Relaxed structures from a DFT study of gaseous GaHEt2; name: diethylhydridogallium

They can include metastable forms and fragments. An ion may have rearranged or come apart. Learned potentials proposed many of the starting structures.

The cation of GaHEt2 (4 C, 1 Ga and 11 H atoms, charge +1, doublet), relaxed in ωB97X-D3(BJ):
16
pbc="F F F"
Ga -1.45 0.086 0.442
H -2.685 -0.764 0.805
C 0.885 1.823 -0.191
C -0.638 1.703 -0.247
H 1.203 2.78 -0.632
H 1.386 1.025 -0.761
H 1.264 1.802 0.843
H -1.015 1.773 -1.285
H -1.133 2.519 0.31
C 0.247 -2.043 -0.479
C 0.237 -1.37 0.852
H 0.542 -1.376 -1.304
H 1.024 -2.836 -0.436
H -0.696 -2.562 -0.715
H 1.042 -0.663 1.093
H -0.213 -1.897 1.705

The anion of GaHEt2 (4 C, 1 Ga and 11 H atoms, charge -1, doublet), relaxed in ωB97X-D3(BJ):
16
pbc="F F F"
Ga -1.122 -0.12 0.303
H -1.956 0.103 1.689
C -0.078 1.491 -2.011
C -0.899 1.626 -0.725
H 0.066 2.447 -2.556
H -0.556 0.783 -2.712
H 0.928 1.085 -1.8
H -1.892 2.056 -0.95
H -0.403 2.344 -0.04
C 0.684 -2.154 1.609
C 0.712 -0.921 0.702
H 0.107 -2.972 1.143
H 1.689 -2.559 1.849
H 0.185 -1.929 2.568
H 1.221 -1.162 -0.249
H 1.314 -0.119 1.177
